Relaxed structures from a DFT study of interstitial C at the coincidence interface of B20 CoSi(001) with N-terminated TiN(111)

They can include metastable forms and reference structures, such as a clean host or a free molecule. Learned potentials proposed many of the starting structures, and made any amorphous part.

A periodic cell (CCo72N60Si72Ti45), relaxed in r2SCAN with the first 54 atoms held:
250
Lattice="8.7644 0 0 -4.3822 13.1466 0 0.7467 -0.1852 22.2947" pbc="T T T"
Ti 0.09 1.75 17.892
Ti 5.977 6.956 17.897
Ti 0.124 12.297 17.925
Ti 6.015 1.684 18.019
Ti 1.597 4.384 18.033
Ti 4.493 4.379 17.973
Ti 3.064 6.923 18.027
Ti 3.074 1.722 18.06
Ti 7.395 4.309 18.058
Ti 0.034 7.047 18.051
Ti 1.582 9.596 18.06
Ti 4.477 9.56 18.067
Ti -1.312 9.662 18.142
Ti -2.784 12.291 18.069
Ti 3.059 12.15 18.187
N 5.948 5.239 18.941
N 3.077 0.031 19.008
N 5.958 -0.015 18.958
N 1.532 2.603 18.969
N 4.574 2.638 19.04
N 7.462 2.602 19.043
N 3.011 5.203 19.038
N 0.084 5.272 19.012
N 8.906 0.105 19.114
N 4.559 7.703 19.064
N -1.406 7.953 19.092
N 0.186 10.664 19.104
N 1.567 7.877 19.211
N 3.033 10.432 19.178
N -2.846 10.471 19.238
Co 2.188 0.262 20.638
Si 5.327 7.133 20.629
Co -2.133 9.058 20.647
Co 2.132 9.245 20.639
Co 6.234 0.248 20.744
Si 5.294 2.733 20.652
Si 1.304 2.799 20.677
Si 0.887 11.247 20.675
Si -0.209 4.94 20.756
Co 2.172 4.979 20.778
Co 6.237 5.01 20.767
Si 1.281 7.085 20.806
Si -3.098 11.272 20.809
Si 8.546 0.301 20.894
Co 7.627 2.656 21.034
Co 3.392 11.308 21.538
Si 4.17 0.264 21.617
Si -0.113 9.065 21.648
Si 4.188 4.735 21.657
Co -0.956 6.961 21.7
Si 4.215 9.076 21.666
Co 3.294 2.582 21.787
Co 3.347 6.999 21.851
Co -1.056 11.274 21.852
Co 0.277 1.76 0.294
Co 4.824 1.867 0.499
Si 5.755 4.071 0.527
Si 1.228 4.097 0.629
Co 0.411 6.197 0.622
Co 4.815 10.539 0.62
Co 0.455 10.603 0.63
Si 1.314 12.81 0.603
Si -3.144 12.863 0.628
Co 4.821 6.242 0.665
Si 5.691 8.426 0.667
Si 1.282 8.488 0.712
Si 7.015 1.853 1.272
Si -1.693 6.191 1.444
Si 2.673 1.829 1.473
Co -0.849 3.941 1.519
Co 3.584 3.986 1.532
Si 2.685 6.228 1.546
Si 2.661 10.658 1.463
Co -0.826 12.766 1.548
Co 3.538 12.763 1.513
Co -0.824 8.37 1.566
Co 3.563 8.403 1.589
Si -1.689 10.6 1.566
Co 1.333 0.523 2.782
Co 5.736 0.53 2.756
Si 0.46 2.632 2.787
Si 4.884 2.643 2.786
Co 1.342 4.884 2.787
Co 5.747 4.879 2.762
Co 1.352 9.31 2.837
Co 5.731 9.29 2.837
Si 0.489 7.042 2.859
Si 4.886 7.041 2.855
Si 0.488 11.445 2.869
Si 4.857 11.435 2.856
Si 7.858 0.467 3.628
Si -0.885 4.835 3.63
Si 3.501 4.835 3.643
Si 3.488 0.454 3.663
Co 2.61 2.678 3.67
Co 7.001 2.675 3.668
Co -1.748 7.086 3.702
Co 2.624 7.095 3.719
Si -0.881 9.23 3.704
Si 3.486 9.253 3.698
Co -1.757 11.464 3.747
Co 2.628 11.477 3.719
Co 0.437 1.763 4.944
Co 4.821 1.76 4.94
Si 1.304 4.013 4.979
Si 5.686 3.997 4.968
Co 0.444 6.17 4.972
Co 4.823 6.163 4.953
Si 5.707 8.417 5.042
Co 0.437 10.561 5.014
Co 4.81 10.558 5.018
Si -3.088 12.774 5.034
Si 1.295 12.768 5.044
Si 1.31 8.418 5.06
Si 2.679 1.789 5.812
Si 7.053 1.794 5.807
Co 3.548 3.931 5.825
Co -0.834 3.957 5.829
Si -1.688 6.215 5.807
Si 2.695 6.217 5.826
Co -0.819 8.366 5.928
Co 3.548 8.377 5.899
Si -1.674 10.593 5.906
Si 2.658 10.611 5.896
Co -0.831 12.707 5.921
Co 3.529 12.708 5.908
Si 0.503 2.643 7.118
Co 1.386 4.881 7.099
Co 5.75 4.851 7.064
Si 4.902 7.041 7.14
Co 1.365 0.474 7.154
Co 5.741 0.461 7.156
Si 4.864 2.575 7.174
Si 0.524 7.064 7.244
Co 1.363 9.303 7.185
Co 5.809 9.264 7.178
Si 4.871 11.412 7.233
Si 0.465 11.387 7.418
Si 3.485 4.764 7.949
Si -0.874 4.859 7.932
Co 2.676 2.64 8.027
Co 7.005 2.657 7.986
Co -1.724 7.018 8.001
Si 3.507 0.413 8.08
Si 7.807 0.387 8.079
Co 2.648 7.061 8.053
Si 3.453 9.157 8.072
Si -0.792 9.151 8.223
Co -1.728 11.38 8.178
Co 2.482 11.485 8.444
Co 0.398 1.813 9.147
Co 4.792 6.055 9.119
Co 4.784 10.476 9.228
Si 1.404 3.948 9.317
Si 5.657 3.936 9.258
Co 0.66 6.05 9.316
Co 4.851 1.737 9.351
Si 5.745 8.329 9.402
Si -3.142 12.814 9.387
Co -0.8 4.002 9.996
Co 0.286 10.363 10.002
Si 1.241 12.81 10.129
Si 7.108 1.852 10.202
Si 2.825 5.982 10.243
Co 3.689 8.111 10.219
Co -0.982 7.764 10.321
Si 1.349 8.137 10.3
Si 2.799 10.277 10.349
Co -1.082 12.811 10.263
Si 2.353 1.825 10.351
Co 3.632 3.747 10.385
Si -2.028 10.536 10.383
Co 3.644 12.853 10.383
Si 6.492 5.818 10.473
C -0.335 5.699 10.811
N 7.386 2.669 11.796
N 1.622 2.501 11.903
N 4.48 2.716 11.909
N 3.023 5.267 11.866
N 1.587 13.028 11.913
N 8.917 -0.041 12.009
N 0.089 5.383 12.046
N 4.462 7.917 12.012
N -2.737 10.491 11.994
N 0.162 10.517 11.986
N 3.041 0.033 12.05
N 5.975 5.372 12.072
N 1.525 7.849 12.061
N -1.373 7.924 12.129
N 2.988 10.529 12.052
Ti 7.439 0.853 12.929
Ti 4.512 0.986 12.907
Ti 0.132 3.449 12.881
Ti 3.034 3.535 12.999
Ti 5.933 3.555 13.008
Ti 4.484 6.224 13.034
Ti 0.086 8.847 12.985
Ti 3.047 8.76 12.997
Ti 4.523 11.426 12.993
Ti -1.29 11.472 12.981
Ti 1.575 0.848 13.095
Ti 5.938 8.783 13.081
Ti 1.557 11.399 13.13
Ti -1.371 6.241 13.188
Ti 1.568 6.154 13.151
N 5.963 1.763 14.224
N 0.097 1.755 14.255
N 3.062 1.763 14.278
N 1.55 4.359 14.26
N 4.483 4.407 14.27
N 7.432 4.37 14.275
N 3.025 7.034 14.329
N 4.487 9.659 14.335
N -2.803 12.244 14.318
N 0.118 12.273 14.326
N 3.055 12.27 14.297
N 0.122 7.031 14.388
N 5.936 7.051 14.354
N 1.567 9.635 14.363
N -1.338 9.664 14.356
Ti 7.416 2.654 15.437
Ti 3.048 0.008 15.503
Ti 5.98 0.04 15.478
Ti 8.866 -0.033 15.544
Ti 1.578 2.643 15.471
Ti 4.504 2.623 15.483
Ti 3.032 5.25 15.501
Ti 5.947 5.269 15.506
Ti 4.467 7.888 15.549
Ti 0.105 5.222 15.556
Ti -1.334 7.931 15.566
Ti 1.573 7.909 15.569
Ti -2.802 10.527 15.57
Ti 0.105 10.512 15.564
Ti 3.055 10.514 15.581
N 1.591 0.868 16.727
N 4.506 0.908 16.711
N 7.423 0.875 16.691
N 0.105 3.503 16.691
N 3.03 3.492 16.71
N 5.969 3.496 16.682
N -1.327 6.133 16.722
N 4.476 6.111 16.723
N 1.611 11.397 16.747
N 1.558 6.133 16.752
N 3.029 8.744 16.809
N 0.107 8.797 16.805
N 5.962 8.793 16.774
N -1.359 11.401 16.766
N 4.497 11.384 16.814

A periodic cell (Co72N60Si72Ti45), relaxed in r2SCAN with the first 54 atoms held:
249
Lattice="8.7644 0 0 -4.3822 13.1466 0 0.7467 -0.1852 22.2947" pbc="T T T"
Ti 0.09 1.75 17.892
Ti 5.977 6.956 17.897
Ti 0.124 12.297 17.925
Ti 6.015 1.684 18.019
Ti 1.597 4.384 18.033
Ti 4.493 4.379 17.973
Ti 3.064 6.923 18.027
Ti 3.074 1.722 18.06
Ti 7.395 4.309 18.058
Ti 0.034 7.047 18.051
Ti 1.582 9.596 18.06
Ti 4.477 9.56 18.067
Ti -1.312 9.662 18.142
Ti -2.784 12.291 18.069
Ti 3.059 12.15 18.187
N 5.948 5.239 18.941
N 3.077 0.031 19.008
N 5.958 -0.015 18.958
N 1.532 2.603 18.969
N 4.574 2.638 19.04
N 7.462 2.602 19.043
N 3.011 5.203 19.038
N 0.084 5.272 19.012
N 8.906 0.105 19.114
N 4.559 7.703 19.064
N -1.406 7.953 19.092
N 0.186 10.664 19.104
N 1.567 7.877 19.211
N 3.033 10.432 19.178
N -2.846 10.471 19.238
Co 2.188 0.262 20.638
Si 5.327 7.133 20.629
Co -2.133 9.058 20.647
Co 2.132 9.245 20.639
Co 6.234 0.248 20.744
Si 5.294 2.733 20.652
Si 1.304 2.799 20.677
Si 0.887 11.247 20.675
Si -0.209 4.94 20.756
Co 2.172 4.979 20.778
Co 6.237 5.01 20.767
Si 1.281 7.085 20.806
Si -3.098 11.272 20.809
Si 8.546 0.301 20.894
Co 7.627 2.656 21.034
Co 3.392 11.308 21.538
Si 4.17 0.264 21.617
Si -0.113 9.065 21.648
Si 4.188 4.735 21.657
Co -0.956 6.961 21.7
Si 4.215 9.076 21.666
Co 3.294 2.582 21.787
Co 3.347 6.999 21.851
Co -1.056 11.274 21.852
Co 0.273 1.769 0.304
Co 4.82 1.874 0.514
Si 5.753 4.079 0.544
Si 1.225 4.102 0.643
Co 0.409 6.204 0.637
Co 4.809 10.548 0.63
Co 0.45 10.611 0.641
Si 1.313 12.822 0.615
Si -3.145 12.872 0.64
Co 4.817 6.246 0.679
Si 5.689 8.433 0.678
Si 1.28 8.493 0.723
Si 7.012 1.872 1.292
Si 2.668 1.848 1.489
Co -0.853 3.958 1.549
Si -1.698 6.205 1.461
Si 2.656 10.675 1.474
Co 3.532 12.783 1.534
Co 3.578 4 1.551
Si 2.679 6.241 1.56
Co -0.831 8.384 1.58
Co 3.557 8.416 1.602
Si -1.695 10.618 1.577
Co -0.833 12.786 1.562
Co 1.325 0.553 2.801
Co 5.727 0.559 2.777
Si 0.453 2.66 2.823
Si 4.877 2.668 2.819
Co 1.334 4.905 2.813
Co 5.738 4.901 2.792
Si 0.478 7.06 2.881
Si 4.875 7.058 2.878
Co 1.342 9.333 2.85
Co 5.721 9.312 2.851
Si 0.48 11.471 2.883
Si 4.849 11.46 2.871
Si 3.485 0.491 3.688
Si 7.847 0.504 3.655
Co 2.603 2.712 3.706
Co 6.989 2.711 3.71
Si -0.896 4.862 3.667
Si 3.493 4.86 3.674
Co -1.76 7.111 3.734
Co 2.612 7.119 3.744
Si -0.892 9.259 3.719
Si 3.475 9.28 3.713
Co 2.615 11.513 3.738
Co -1.767 11.503 3.763
Co 0.419 1.805 4.986
Co 4.811 1.802 4.992
Si 1.29 4.05 5.025
Si 5.675 4.033 5.024
Co 0.427 6.201 5.008
Co 4.807 6.191 4.995
Co 0.418 10.603 5.03
Co 4.793 10.597 5.034
Si 5.686 8.447 5.063
Si 1.293 8.453 5.077
Si -3.099 12.815 5.058
Si 1.284 12.813 5.08
Si 2.672 1.84 5.858
Si 7.04 1.851 5.868
Co -0.853 4 5.894
Co 3.535 3.976 5.887
Si -1.7 6.253 5.859
Si 2.669 6.251 5.863
Co 3.526 8.408 5.926
Si -1.694 10.64 5.926
Si 2.644 10.654 5.911
Co 3.513 12.759 5.938
Co -0.836 8.408 5.95
Co -0.841 12.752 5.964
Co 5.748 4.895 7.139
Co 1.36 0.524 7.179
Co 5.723 0.531 7.208
Si 0.496 2.693 7.164
Co 1.361 4.927 7.161
Si 4.869 7.07 7.18
Co 5.768 9.309 7.189
Co 1.34 9.356 7.192
Si 4.848 2.636 7.269
Si 0.494 7.107 7.28
Si 4.857 11.461 7.25
Si 0.443 11.441 7.448
Si 3.472 4.817 8.017
Si 7.811 0.439 8.1
Si 3.508 0.491 8.127
Co 2.643 2.7 8.098
Co 6.999 2.762 8.113
Si -0.885 4.878 8.062
Co -1.757 7.065 8.062
Co 2.601 7.109 8.106
Si 3.417 9.21 8.096
Si -0.819 9.234 8.195
Co -1.753 11.437 8.221
Co 2.467 11.543 8.438
Co 0.391 1.85 9.181
Co 4.792 6.128 9.183
Co 4.741 10.543 9.248
Co 0.486 6.164 9.335
Si 1.332 4.06 9.387
Si 5.661 4.051 9.37
Si 5.635 8.391 9.38
Si -3.148 12.86 9.418
Co 4.837 1.821 9.517
Co 0.317 10.471 10
Si 1.23 12.82 10.14
Si 7.116 1.854 10.226
Si 2.722 6.037 10.23
Co -1.076 8.121 10.263
Co 3.62 8.145 10.26
Si 1.238 8.186 10.274
Co -1.082 12.871 10.285
Si 2.336 1.872 10.354
Co 3.575 3.881 10.393
Co -0.686 4.067 10.389
Si 6.782 5.998 10.394
Si 2.753 10.326 10.36
Si -2.02 10.399 10.377
Co 3.635 12.866 10.399
N 4.496 2.689 11.842
N 7.38 2.651 11.798
N 3.026 5.245 11.824
N 1.64 2.465 11.924
N 0.056 5.171 11.946
N 1.607 13.019 11.919
N 8.919 -0.05 12.022
N 6.022 5.43 11.961
N 1.546 7.853 12.017
N 4.472 7.931 11.991
N -2.737 10.492 11.989
N 0.165 10.527 11.99
N 3.037 -0.007 12.074
N -1.349 7.885 12.091
N 2.991 10.518 12.066
Ti 4.52 0.971 12.849
Ti 0.153 3.476 12.882
Ti 7.444 0.84 12.955
Ti 3.043 3.507 12.981
Ti 5.936 3.562 12.974
Ti 1.514 6.087 13.007
Ti 4.522 6.206 12.974
Ti 3.055 8.738 13.014
Ti 0.095 8.819 12.966
Ti -1.288 11.434 13
Ti 4.53 11.407 12.988
Ti 1.581 0.827 13.103
Ti -1.312 6.168 13.124
Ti 5.956 8.75 13.058
Ti 1.56 11.377 13.142
N 5.96 1.758 14.212
N 1.569 4.339 14.247
N 4.495 4.404 14.229
N 0.104 1.729 14.278
N 3.075 1.748 14.273
N 7.431 4.351 14.26
N 0.138 6.996 14.333
N 3.016 6.997 14.287
N 5.95 7.025 14.315
N -1.331 9.642 14.345
N 4.496 9.637 14.33
N -2.803 12.227 14.331
N 0.125 12.259 14.336
N 3.058 12.257 14.305
N 1.569 9.62 14.36
Ti 7.421 2.644 15.438
Ti 3.055 -0.001 15.505
Ti 5.982 0.032 15.48
Ti 1.583 2.616 15.483
Ti 4.515 2.618 15.466
Ti 0.118 5.209 15.534
Ti 3.048 5.248 15.463
Ti 5.948 5.264 15.48
Ti -1.325 7.901 15.535
Ti 1.573 7.88 15.537
Ti 4.475 7.872 15.537
Ti 8.868 -0.055 15.558
Ti -2.799 10.5 15.567
Ti 0.11 10.492 15.565
Ti 3.057 10.497 15.584
N 1.595 0.861 16.729
N 4.508 0.906 16.709
N 7.424 0.866 16.692
N 0.11 3.498 16.687
N 3.034 3.491 16.699
N 5.972 3.492 16.674
N -1.321 6.125 16.709
N 1.563 6.124 16.735
N 4.479 6.101 16.709
N 1.611 11.387 16.747
N 3.033 8.728 16.799
N 0.11 8.78 16.796
N 5.967 8.773 16.762
N -1.356 11.388 16.764
N 4.5 11.366 16.817

A slab (CCo72N60Si72Ti45, net moment 1.9 μB), relaxed in r2SCAN with the first 54 atoms held:
250
Lattice="8.7644 0 0 -4.3822 13.1466 0 0 0 33.54" pbc="T T F"
Ti 0.09 1.75 12.358
Ti 4.493 4.379 12.439
Ti 5.977 6.956 12.363
Ti 0.124 12.297 12.391
Ti 3.074 1.722 12.526
Ti 6.015 1.684 12.485
Ti -1.369 4.309 12.524
Ti 1.597 4.384 12.499
Ti 3.064 6.923 12.493
Ti 0.034 7.047 12.517
Ti 1.582 9.596 12.526
Ti 4.477 9.56 12.533
Ti -2.784 12.291 12.535
Ti -1.312 9.662 12.608
Ti 3.059 12.15 12.653
N 1.532 2.603 13.435
N 5.948 5.239 13.408
N 1.576 13.132 13.424
N 3.077 0.031 13.474
N 4.574 2.638 13.506
N 7.462 2.602 13.509
N 3.011 5.203 13.504
N 0.084 5.272 13.478
N 4.559 7.703 13.53
N 0.142 0.105 13.58
N -1.406 7.953 13.558
N 3.033 10.432 13.644
N 0.186 10.664 13.57
N 1.567 7.877 13.677
N -2.846 10.471 13.704
Co 2.188 0.262 15.104
Si 5.294 2.733 15.118
Si 1.304 2.799 15.143
Si 5.327 7.133 15.095
Co -2.133 9.058 15.113
Co 2.132 9.245 15.105
Si 0.887 11.247 15.142
Co 6.234 0.248 15.21
Si -0.209 4.94 15.222
Co 2.172 4.979 15.244
Co 6.237 5.01 15.233
Si 1.281 7.085 15.272
Si -3.098 11.272 15.275
Si 8.546 0.301 15.36
Co 7.627 2.656 15.5
Co 3.392 11.308 16.004
Si 4.17 0.264 16.083
Si 4.188 4.735 16.123
Si -0.113 9.065 16.114
Si 4.215 9.076 16.132
Co -0.956 6.961 16.166
Co 3.294 2.582 16.253
Co 3.347 6.999 16.317
Co -1.056 11.274 16.318
C 4.497 9.691 6.237
N 4.498 8.304 6.404
N -3.08 10.37 6.438
N 3.311 10.369 6.447
N 4.502 2.634 6.501
N 1.592 2.662 6.495
N 7.413 2.662 6.491
N 0.122 5.293 6.5
N 3.067 5.331 6.483
N 5.934 5.333 6.474
N 0.122 10.543 6.51
N -1.354 13.115 6.507
N 1.594 13.114 6.505
N 0.121 0.018 6.57
N -1.357 7.923 6.582
N 1.598 7.919 6.59
Ti 4.503 6.26 7.187
Ti 4.503 0.9 7.272
Ti 1.597 0.974 7.294
Ti 7.409 0.977 7.292
Ti 0.122 3.572 7.272
Ti 3.059 3.585 7.264
Ti 5.944 3.586 7.253
Ti -1.33 6.175 7.307
Ti 1.569 6.17 7.324
Ti 0.12 8.819 7.333
Ti -1.346 11.434 7.295
Ti 1.592 11.438 7.295
Ti -2.679 8.722 7.617
Ti 2.913 8.718 7.625
Ti 4.503 11.623 7.561
N 0.122 12.235 8.735
N 3.039 1.731 8.783
N 5.966 1.728 8.778
N 0.119 1.751 8.795
N -1.348 4.385 8.768
N 1.587 4.384 8.778
N 4.499 4.383 8.755
N 0.12 7.001 8.838
N 3.055 7.018 8.787
N 5.944 7.021 8.772
N 1.571 9.648 8.824
N -1.331 9.659 8.807
N -2.787 12.235 8.81
N 3.028 12.225 8.804
N 4.503 9.633 8.943
Ti 1.582 2.63 9.924
Ti 4.505 2.634 9.931
Ti 7.415 2.661 9.896
Ti 3.041 5.293 9.916
Ti 5.96 5.321 9.903
Ti -1.363 13.129 9.924
Ti 1.614 13.12 9.934
Ti 0.116 5.28 9.978
Ti -1.311 7.904 10.01
Ti 4.485 7.906 10.05
Ti 0.118 10.473 9.973
Ti -4.268 13.139 10.018
Ti 1.567 7.872 10.053
Ti -2.818 10.487 10.081
Ti 3.066 10.491 10.082
N 0.106 3.504 11.135
N 5.963 3.491 11.127
N 1.604 0.872 11.188
N 4.503 0.9 11.151
N 7.415 0.878 11.156
N 3.042 3.491 11.156
N -1.327 6.125 11.171
N 1.56 6.119 11.211
N 4.487 6.1 11.164
N -2.787 8.777 11.247
N -1.348 11.404 11.213
N 1.605 11.394 11.209
N 3.028 8.723 11.28
N 0.111 8.787 11.272
N 4.501 11.377 11.289
Co 1.008 1.595 17.077
Co 5.557 1.697 17.28
Si 6.505 3.892 17.302
Si 1.959 3.914 17.407
Co 1.143 6.014 17.408
Si -2.33 8.255 17.445
Co -3.236 10.381 17.393
Co 1.185 10.423 17.412
Si 2.045 12.643 17.381
Si -2.401 12.692 17.404
Co 5.55 6.05 17.459
Si 2.024 8.309 17.488
Si 7.748 1.697 18.059
Si -0.957 6.026 18.232
Si 3.408 1.667 18.255
Co 4.329 3.822 18.327
Si 3.412 6.059 18.331
Si -0.956 10.439 18.341
Si 3.385 10.485 18.254
Co -0.092 12.607 18.333
Co 4.275 12.585 18.307
Co -0.116 3.782 18.35
Co -0.087 8.191 18.352
Co 4.299 8.22 18.368
Co 6.48 0.381 19.541
Co 2.059 0.377 19.566
Si 1.199 2.481 19.607
Si 5.617 2.484 19.591
Co 2.075 4.725 19.585
Co 6.479 4.724 19.555
Co -2.299 9.125 19.611
Co 2.082 9.141 19.622
Si -3.173 11.278 19.646
Si 1.219 11.288 19.648
Si 1.216 6.874 19.664
Si 5.61 6.881 19.667
Si 4.223 0.324 20.45
Si 8.596 0.33 20.43
Co 3.343 2.546 20.479
Co 7.721 2.561 20.487
Si -0.153 4.689 20.462
Si 4.228 4.682 20.464
Co -1.026 6.921 20.52
Co 3.353 6.93 20.528
Si -0.157 9.072 20.487
Si 4.22 9.088 20.483
Co -1.028 11.326 20.523
Co 3.353 11.329 20.509
Co 1.157 1.635 21.776
Co 5.55 1.634 21.764
Si 2.032 3.866 21.832
Si 6.42 3.867 21.84
Co 1.162 6.01 21.799
Co 5.546 6.003 21.789
Si -2.345 8.256 21.848
Si 2.035 8.259 21.85
Co -3.222 10.405 21.793
Co 1.159 10.409 21.793
Si -2.354 12.647 21.831
Si 2.038 12.652 21.826
Si 3.406 1.684 22.635
Si 7.787 1.684 22.638
Co -0.108 3.823 22.705
Co 4.274 3.822 22.699
Si -0.975 6.061 22.655
Si 3.408 6.062 22.657
Co -0.107 8.21 22.715
Co 4.275 8.211 22.712
Si -0.978 10.453 22.658
Si 3.404 10.456 22.653
Co -0.106 12.599 22.698
Co 4.274 12.6 22.698
Co 2.094 0.376 23.974
Co 6.476 0.375 23.976
Si 1.203 2.51 24.047
Si 5.585 2.509 24.044
Co 2.094 4.751 23.98
Co 6.476 4.753 23.982
Co -2.288 9.139 23.987
Co 2.093 9.142 23.985
Si 1.205 6.892 24.056
Si 5.587 6.893 24.055
Si -3.18 11.28 24.051
Si 1.203 11.283 24.052
Si 4.219 0.311 24.861
Si 8.6 0.311 24.861
Co 3.338 2.536 24.868
Co 7.719 2.537 24.871
Si -0.162 4.689 24.866
Si 4.221 4.688 24.864
Co -1.044 6.917 24.878
Co 3.339 6.918 24.877
Si -0.163 9.075 24.87
Si 4.219 9.074 24.869
Co -1.044 11.305 24.875
Co 3.339 11.304 24.875
Co 1.198 1.605 26.149
Co 5.58 1.605 26.148
Co 1.198 5.985 26.155
Co 5.58 5.985 26.154
Co -3.185 10.372 26.154
Co 1.197 10.372 26.153
Si 2.07 3.838 26.414
Si 6.452 3.839 26.415
Si -2.314 8.224 26.416
Si 2.069 8.223 26.417
Si -2.313 12.607 26.416
Si 2.069 12.608 26.414
Si 3.438 1.608 27.033
Si 7.82 1.607 27.034
Co -0.124 3.779 26.989
Co 4.258 3.779 26.989
Si -0.944 5.987 27.039
Si 3.438 5.987 27.038
Co -0.126 8.163 26.993
Co 4.257 8.163 26.992
Si -0.945 10.374 27.038
Si 3.437 10.373 27.038
Co -0.125 12.548 26.988
Co 4.257 12.547 26.988
